Relaxed structures: Cs2OsCl4Br2

One point defect at a time was put into Cs2OsCl4Br2: Cl-on-Br antisite; Os vacancy. The perfect cell has 36 atoms. Its lattice was held, and the atoms relaxed.

Cs2OsCl4Br2 (I4/mmm), spin-polarized, relaxed in PBEsol (GPAW):
{"group": "I4/mmm", "cell": {"a": 7.357, "c": 9.995}, "sites": [["Br", "4e", 0, 0, 0.2483], ["Cl", "8h", 0.2237, 0.2237, 0], ["Cs", "4d", 0, 0.5, 0.25], ["Os", "2a", 0, 0, 0]]}

Cs2OsCl4Br2 (I4/mmm), spin-polarized, relaxed in r2SCAN (VASP):
{"group": "I4/mmm", "cell": {"a": 7.473, "c": 10.255}, "sites": [["Br", "4e", 0, 0, 0.2446], ["Cl", "8h", 0.2219, 0.2219, 0], ["Cs", "4d", 0, 0.5, 0.25], ["Os", "2a", 0, 0, 0]]}

A neutral Cl-on-Br antisite in Cs2OsCl4Br2 (I4/mmm), 36-atom cell, spin-polarized, relaxed in PBEsol (GPAW):
{"group": "I4mm", "cell": {"a": 10.404, "c": 19.99}, "sites": [["Br", "2a", 0, 0, 0.124], ["Br", "2a", 0, 0, 0.3753], ["Br", "2a", 0, 0, 0.6235], ["Br", "4b", 0, 0.5, 0.1258], ["Br", "4b", 0, 0.5, 0.3741], ["Cl", "2a", 0, 0, 0.8835], ["Cl", "8d", 0, 0.2236, 0.4994], ["Cl", "8d", 0, 0.2237, 0.9999], ["Cl", "8d", 0, 0.2762, 0.75], ["Cl", "8d", 0, 0.2764, 0.25], ["Cs", "8c", 0.2474, 0.2474, 0.8748], ["Cs", "8c", 0.2497, 0.2497, 0.6247], ["Os", "2a", 0, 0, 0.0002], ["Os", "2a", 0, 0, 0.4993], ["Os", "4b", 0, 0.5, 0.2499]]}

A neutral Cl-on-Br antisite in Cs2OsCl4Br2 (I4/mmm), 36-atom cell, spin-polarized, relaxed in r2SCAN (VASP) (doubtful: the cells may differ in a second way, such as a distortion that only some of them made, so their differences needn't come from the stated change):
{"group": "I4mm", "cell": {"a": 10.569, "c": 20.51}, "sites": [["Br", "2a", 0, 0, 0.1241], ["Br", "2a", 0, 0, 0.3752], ["Br", "2a", 0, 0, 0.6199], ["Br", "4b", 0, 0.5, 0.1274], ["Br", "4b", 0, 0.5, 0.3725], ["Cl", "2a", 0, 0, 0.8866], ["Cl", "8d", 0, 0.2217, 0.0015], ["Cl", "8d", 0, 0.2218, 0.4977], ["Cl", "8d", 0, 0.2762, 0.7499], ["Cl", "8d", 0, 0.2798, 0.25], ["Cs", "8c", 0.2446, 0.2446, 0.8748], ["Cs", "8c", 0.2478, 0.2478, 0.6248], ["Os", "2a", 0, 0, 0.002], ["Os", "2a", 0, 0, 0.4976], ["Os", "4b", 0, 0.5, 0.25]]}

A neutral Os vacancy in Cs2OsCl4Br2 (I4/mmm), 36-atom cell, spin-polarized, relaxed in PBEsol (GPAW):
{"group": "I4/mmm", "cell": {"a": 10.404, "c": 19.99}, "sites": [["Br", "4e", 0, 0, 0.1641], ["Br", "4e", 0, 0, 0.3769], ["Br", "8g", 0, 0.5, 0.1267], ["Cl", "8i", 0, 0.2856, 0], ["Cl", "8j", 0, 0.2216, 0.5], ["Cl", "16n", 0, 0.2786, 0.2548], ["Cs", "16m", 0.2309, 0.2309, 0.1152], ["Os", "2b", 0, 0, 0.5], ["Os", "4d", 0, 0.5, 0.25]]}

A neutral Os vacancy in Cs2OsCl4Br2 (I4/mmm), 36-atom cell, spin-polarized, relaxed in r2SCAN (VASP):
{"group": "I4/mmm", "cell": {"a": 10.569, "c": 20.51}, "sites": [["Br", "4e", 0, 0, 0.152], ["Br", "4e", 0, 0, 0.3792], ["Br", "8g", 0, 0.5, 0.1295], ["Cl", "8i", 0, 0.284, 0], ["Cl", "8j", 0, 0.2193, 0.5], ["Cl", "16n", 0, 0.2803, 0.2528], ["Cs", "16m", 0.2314, 0.2314, 0.1143], ["Os", "2b", 0, 0, 0.5], ["Os", "4d", 0, 0.5, 0.25]]}
